Relaxed structures: Pd4Ga3Ge

One point defect at a time was put into Pd4Ga3Ge: Ge vacancy; Pd vacancy (next to 5 Ga, 2 Ge and 6 Pd); B interstitial. The perfect cell has 32 atoms. Its lattice was held, and the atoms relaxed.

A neutral Ge vacancy in Pd4Ga3Ge (R3), 32-atom cell, relaxed in r2SCAN:
{"group": "R3", "cell": {"a": 13.951, "c": 8.486}, "sites": [["Ga", "9b", 0.0222, 0.1332, 0.2491], ["Ga", "9b", 0.023, 0.6339, 0.2441], ["Ga", "9b", 0.0324, 0.2139, 0.5841], ["Ga", "9b", 0.19, 0.0507, 0.9005], ["Ge", "9b", 0.1651, 0.3343, 0.0346], ["Pd", "3a", 0, 0, 0.006], ["Pd", "9b", 0.0007, 0.5013, 0.9995], ["Pd", "9b", 0.0438, 0.343, 0.815], ["Pd", "9b", 0.0491, 0.8422, 0.8162], ["Pd", "9b", 0.1327, 0.118, 0.4787], ["Pd", "9b", 0.1575, 0.7044, 0.8097]]}

A neutral Ge vacancy in Pd4Ga3Ge (R3), 32-atom cell, relaxed in PBEsol:
{"group": "R3", "cell": {"a": 13.876, "c": 8.444}, "sites": [["Ga", "9b", 0.0219, 0.1331, 0.2483], ["Ga", "9b", 0.023, 0.6342, 0.2439], ["Ga", "9b", 0.0323, 0.2139, 0.5839], ["Ga", "9b", 0.1908, 0.0506, 0.9016], ["Ge", "9b", 0.1657, 0.3344, 0.0349], ["Pd", "3a", 0, 0, 0.0052], ["Pd", "9b", 0.001, 0.5011, 0.0003], ["Pd", "9b", 0.0447, 0.344, 0.8142], ["Pd", "9b", 0.0489, 0.8428, 0.8158], ["Pd", "9b", 0.1324, 0.1174, 0.479], ["Pd", "9b", 0.1566, 0.7039, 0.8097]]}

A neutral Pd vacancy (next to 5 Ga, 2 Ge and 6 Pd) in Pd4Ga3Ge (R3), 32-atom cell, relaxed in r2SCAN:
31
Lattice="0 0 -8.4859 -6.9755 -4.0273 2.8286 -6.9755 4.0273 -2.8286" pbc="T T T"
Ga -6.354 2.427 -9.229
Ge -10.482 1.998 -8.189
Ge -3.481 2.006 -8.182
Pd -11.219 -0.453 -7.224
Pd -4.259 -0.437 -7.242
Pd -7.964 2.601 -7.247
Ga -6.355 -1.624 -6.428
Ga -8.687 0.249 -6.419
Ga -5.901 1.364 -6.407
Ga -1.686 0.295 -6.269
Pd -10.456 2.01 -5.663
Pd -7.94 -1.481 -4.383
Pd -12.249 -0.101 -4.359
Pd -5.217 -0.129 -4.422
Pd -7.734 1.551 -4.41
Ga -9.831 0.389 -3.571
Ga -2.757 0.445 -3.63
Ga -5.232 2.279 -3.586
Ga -5.891 -2.683 -3.547
Pd -6.98 4.015 -2.851
Pd -10.446 -2.003 -2.83
Ge -6.963 -0.02 -2.555
Pd -11.428 0.564 -1.557
Pd -4.453 0.59 -1.6
Pd -8.746 1.908 -1.571
Ga -5.212 -1.735 -0.754
Ga -9.331 -0.767 -0.813
Ga -2.412 -0.667 -0.735
Pd -7.004 -0.005 -0.052
Ge -7.085 -3.953 0.235
Pd -8.715 -2.152 1.22

A neutral Pd vacancy (next to 5 Ga, 2 Ge and 6 Pd) in Pd4Ga3Ge (R3), 32-atom cell, relaxed in PBEsol:
31
Lattice="0 0 -8.4436 -6.9379 -4.0056 2.8145 -6.9379 4.0056 -2.8145" pbc="T T T"
Ga -6.312 2.406 -9.187
Ge -10.421 1.985 -8.146
Ge -3.464 1.995 -8.14
Pd -11.15 -0.444 -7.196
Pd -4.223 -0.431 -7.208
Pd -7.925 2.586 -7.214
Ga -6.313 -1.615 -6.391
Ga -8.645 0.248 -6.386
Ga -5.869 1.358 -6.374
Ga -1.677 0.293 -6.243
Pd -10.401 2.004 -5.628
Pd -7.909 -1.462 -4.369
Pd -5.191 -0.138 -4.4
Pd -7.685 1.551 -4.391
Pd -12.178 -0.116 -4.349
Ga -9.776 0.389 -3.556
Ga -2.744 0.441 -3.611
Ga -5.205 2.266 -3.571
Ga -5.865 -2.663 -3.528
Pd -10.394 -1.991 -2.812
Pd -6.944 3.996 -2.825
Ge -6.931 -0.023 -2.535
Pd -11.378 0.568 -1.558
Pd -4.438 0.589 -1.595
Pd -8.696 1.883 -1.567
Ga -5.193 -1.731 -0.753
Ga -9.28 -0.756 -0.807
Ga -2.398 -0.658 -0.731
Pd -6.963 -0.006 -0.037
Ge -7.035 -3.93 0.236
Pd -8.669 -2.148 1.218

A neutral B interstitial in Pd4Ga3Ge (R3), 32-atom cell, relaxed in r2SCAN:
{"group": "R3", "cell": {"a": 13.951, "c": 8.486}, "sites": [["B", "3a", 0, 0, 0.3069], ["Ga", "9b", 0.0213, 0.6326, 0.245], ["Ga", "9b", 0.0252, 0.1562, 0.2375], ["Ga", "9b", 0.036, 0.2228, 0.579], ["Ga", "9b", 0.1894, 0.4696, 0.5829], ["Ge", "3a", 0, 0, 0.7176], ["Ge", "9b", 0.165, 0.8299, 0.0357], ["Pd", "3a", 0, 0, 0.0256], ["Pd", "9b", 0.0464, 0.341, 0.8151], ["Pd", "9b", 0.0474, 0.8477, 0.8133], ["Pd", "9b", 0.1275, 0.1161, 0.4798], ["Pd", "9b", 0.1492, 0.7004, 0.8118], ["Pd", "9b", 0.1694, 0.8282, 0.338]]}

A neutral B interstitial in Pd4Ga3Ge (R3), 32-atom cell, relaxed in PBEsol:
{"group": "R3", "cell": {"a": 13.876, "c": 8.444}, "sites": [["B", "3a", 0, 0, 0.3092], ["Ga", "9b", 0.021, 0.6326, 0.2452], ["Ga", "9b", 0.0251, 0.1566, 0.2377], ["Ga", "9b", 0.0359, 0.2223, 0.5785], ["Ga", "9b", 0.1896, 0.4699, 0.5829], ["Ge", "3a", 0, 0, 0.7174], ["Ge", "9b", 0.1653, 0.8301, 0.0357], ["Pd", "3a", 0, 0, 0.0282], ["Pd", "9b", 0.046, 0.3409, 0.814], ["Pd", "9b", 0.048, 0.848, 0.8132], ["Pd", "9b", 0.1281, 0.1157, 0.4788], ["Pd", "9b", 0.1497, 0.7002, 0.8122], ["Pd", "9b", 0.1693, 0.8278, 0.3384]]}
